Relaxed point defects in LiNaS (P4/nmm)

Each is one defect in a periodic cell, named by the atoms that it adds and removes. Nearby atoms may have rearranged, and its site needn't be the most stable one. Unless it was free, the lattice is the bulk crystal's, which may come from another functional.

One interstitial S atom (Li16Na16S17, charge -2), relaxed in r2SCAN:
49
Lattice="0 8.0221 -6.4956 8.0221 0 -6.4956 -8.0221 0 -6.4956" pbc="T T T"
Na -1.081 7.016 -17.283
Na 0.999 4.934 -15.196
S -1.059 3.07 -14.476
S -0.945 6.954 -14.477
S -5.014 7.063 -14.406
S 3.006 6.591 -14.08
Li 0.961 2.964 -13.014
Li -3.048 3.053 -12.97
Li -1.002 5.013 -12.992
Li 1.043 6.973 -12.97
Li 4.972 6.975 -12.972
Li -2.965 7.061 -13.015
Li 3.008 4.772 -12.82
Li -5.013 5.255 -12.819
S 0.58 0.998 -11.904
S 0.941 4.953 -11.507
S 5.077 4.955 -11.51
S -2.944 5.075 -11.506
Na -5.012 2.902 -10.864
Na 3.01 7.124 -10.863
Na -1.08 3.01 -10.788
Na -0.925 7.017 -10.787
Na 3.012 3.462 -10.317
Na -5.015 6.57 -10.318
S 3.01 1.004 -9.738
Na 0.551 1.001 -9.169
Na 5.47 1.003 -9.168
Na -3.004 4.936 -8.701
Na 1 5.091 -8.7
Na 5.017 5.091 -8.7
Na -3.117 1.001 -8.63
S -0.943 3.071 -7.983
S -1.061 6.956 -7.981
S -5.011 2.966 -7.911
S 3.01 3.433 -7.585
Li 3.007 1.001 -7.369
Li -0.765 1.002 -6.671
Li 6.783 1.001 -6.67
Li -2.964 2.966 -6.52
Li 1.045 3.053 -6.476
Li -1.002 5.013 -6.497
Li 0.96 7.059 -6.52
Li -5.013 1.002 -5.604
S -2.585 1.003 -5.408
S 1.047 1.002 -5.089
S 4.973 1.003 -5.088
S 0.939 5.072 -5.01
Na -0.925 3.01 -4.292
Na 1.115 1.002 -2.134
